Relaxed structures: Fm-3m Ag(111) on Pm-3m TmAu(110)

12 cells of Ag(111) on 5 of TmAu(110), with [01-1] along [1-1-2]; the film is strained by +1.3% and −0.7% in the plane and +0.0% along its normal. The learned potential PET-MAD placed the film on the substrate, for up to three pairs of terminations. DFT then relaxed up to 6 Å on each side of the interface, with the rest of the substrate held and the rest of the film rigid, and the same atoms of each slab alone.

The interface (Ag60Au25Tm25), relaxed in r2SCAN+rVV10:
110
Lattice="-7.0191 4.9633 0 -3.5095 -9.9265 0 0 0 35.84" pbc="T T F"
Tm -7.02 -4.964 6.725
Tm -3.51 -4.964 6.725
Tm -7.02 -0.001 6.725
Tm -3.51 -0.001 6.725
Tm -0.001 -0.001 6.725
Au -5.27 -7.447 7.034
Au -8.779 -2.484 7.034
Au -5.27 -2.484 7.034
Au -1.76 -2.484 7.034
Au -5.27 2.479 7.034
Au -8.774 -4.97 9.219
Au -5.265 -4.97 9.219
Au -8.774 -0.006 9.219
Au -5.265 -0.006 9.219
Au -1.755 -0.006 9.219
Tm -3.512 -7.452 9.417
Tm -7.022 -2.488 9.417
Tm -3.512 -2.488 9.417
Tm -7.022 2.475 9.417
Tm -3.512 2.475 9.417
Au -5.264 -7.445 11.965
Tm -7.019 -4.963 11.965
Tm -3.51 -4.963 11.965
Au -8.774 -2.482 11.965
Au -5.264 -2.482 11.965
Au -1.755 -2.482 11.965
Tm -7.019 0 11.965
Tm -3.51 0 11.965
Tm 0 0 11.965
Au -5.264 2.482 11.965
Tm -3.533 -7.453 14.389
Tm -7.008 -7.44 14.404
Tm -7 -2.475 14.384
Tm -7.035 2.479 14.412
Au -8.773 -4.969 14.474
Au -5.247 -4.959 14.526
Au -1.785 -4.958 14.478
Tm -3.516 -2.486 14.46
Au -5.229 -0.001 14.489
Au -1.786 -0.009 14.507
Au -8.777 -2.513 16.596
Au -5.25 2.527 16.672
Au -5.263 -7.426 16.755
Au -5.332 -2.476 16.807
Au -1.74 -2.508 16.817
Tm -7.039 -4.958 16.945
Tm -7.021 0.012 16.933
Tm -0.008 -0.003 16.947
Tm -3.475 -4.958 16.978
Tm -3.523 -0.014 16.98
Ag -3.692 -2.586 19.217
Ag -6.682 -6.786 19.319
Ag -4.321 -8.383 19.391
Ag -8.692 -2.141 19.354
Ag -1.112 -1.331 19.415
Ag -8.466 0.705 19.424
Ag -5.805 1.926 19.356
Ag -8.94 -5.061 19.452
Ag -6.304 -3.776 19.473
Ag -5.988 -0.946 19.459
Ag -4.113 -5.547 19.627
Ag -3.422 0.322 19.713
Ag -5.002 -6.914 21.845
Ag -2.327 -5.634 21.808
Ag -7.282 -5.212 21.777
Ag -4.663 -3.945 21.826
Ag -9.64 -3.545 21.774
Ag -2.06 -2.73 21.772
Ag -7.034 -2.309 21.805
Ag -4.39 -1.117 21.848
Ag -1.704 0.152 21.847
Ag -6.722 0.586 21.774
Ag -6.435 3.467 21.773
Ag -4.12 1.863 21.85
Ag -3.286 -7.007 24.136
Ag -5.625 -5.352 24.136
Ag -2.993 -4.112 24.136
Ag -7.965 -3.698 24.136
Ag -5.333 -2.457 24.136
Ag -2.701 -1.216 24.136
Ag -7.673 -0.803 24.136
Ag -0.069 0.025 24.136
Ag -5.04 0.438 24.136
Ag -2.408 1.679 24.136
Ag -7.38 2.093 24.136
Ag -4.748 3.333 24.136
Ag -4.255 -8.383 26.482
Ag -6.595 -6.729 26.482
Ag -3.962 -5.488 26.482
Ag -8.934 -5.074 26.482
Ag -6.302 -3.833 26.482
Ag -3.67 -2.593 26.482
Ag -8.642 -2.179 26.482
Ag -1.038 -1.352 26.482
Ag -6.01 -0.938 26.482
Ag -3.378 0.302 26.482
Ag -8.349 0.716 26.482
Ag -5.717 1.957 26.482
Ag -4.934 -6.859 28.837
Ag -2.301 -5.618 28.837
Ag -7.273 -5.204 28.837
Ag -4.641 -3.963 28.837
Ag -9.613 -3.55 28.837
Ag -2.009 -2.722 28.837
Ag -6.981 -2.309 28.837
Ag -4.349 -1.068 28.837
Ag -1.716 0.173 28.837
Ag -6.688 0.586 28.837
Ag -4.056 1.827 28.837
Ag -6.396 3.482 28.837

The strained slab of Fm-3m Ag(111) alone (Ag60), relaxed in r2SCAN+rVV10:
60
Lattice="-7.0191 4.9633 0 -3.5095 -9.9265 0 0 0 23.04" pbc="T T F"
Ag -4.318 -8.39 6.822
Ag -6.659 -6.735 6.821
Ag -4.03 -5.497 6.821
Ag -8.997 -5.08 6.82
Ag -6.367 -3.837 6.82
Ag -3.733 -2.601 6.821
Ag -8.706 -2.184 6.822
Ag -1.101 -1.359 6.821
Ag -6.074 -0.945 6.821
Ag -3.441 0.295 6.824
Ag -8.414 0.708 6.821
Ag -5.781 1.951 6.821
Ag -4.986 -6.858 9.178
Ag -2.354 -5.614 9.178
Ag -7.323 -5.201 9.177
Ag -4.692 -3.96 9.178
Ag -9.664 -3.547 9.178
Ag -2.06 -2.719 9.177
Ag -7.034 -2.307 9.178
Ag -4.402 -1.067 9.178
Ag -1.768 0.175 9.178
Ag -6.739 0.589 9.177
Ag -4.109 1.829 9.178
Ag -6.447 3.486 9.178
Ag -3.312 -6.973 11.519
Ag -5.651 -5.319 11.519
Ag -3.019 -4.078 11.519
Ag -7.991 -3.664 11.519
Ag -5.359 -2.423 11.519
Ag -2.727 -1.183 11.519
Ag -7.699 -0.769 11.519
Ag -0.095 0.058 11.519
Ag -5.066 0.472 11.519
Ag -2.434 1.713 11.519
Ag -7.406 2.126 11.519
Ag -4.774 3.367 11.519
Ag -4.281 -8.35 13.865
Ag -6.62 -6.695 13.865
Ag -3.988 -5.454 13.865
Ag -8.96 -5.041 13.865
Ag -6.328 -3.8 13.865
Ag -3.696 -2.559 13.865
Ag -8.668 -2.145 13.865
Ag -1.064 -1.318 13.865
Ag -6.036 -0.905 13.865
Ag -3.403 0.336 13.865
Ag -8.375 0.75 13.865
Ag -5.743 1.991 13.865
Ag -4.96 -6.825 16.22
Ag -2.327 -5.584 16.22
Ag -7.299 -5.17 16.22
Ag -4.667 -3.93 16.22
Ag -9.639 -3.516 16.22
Ag -2.035 -2.689 16.22
Ag -7.007 -2.275 16.22
Ag -4.375 -1.034 16.22
Ag -1.742 0.207 16.22
Ag -6.714 0.62 16.22
Ag -4.082 1.861 16.22
Ag -6.422 3.515 16.22
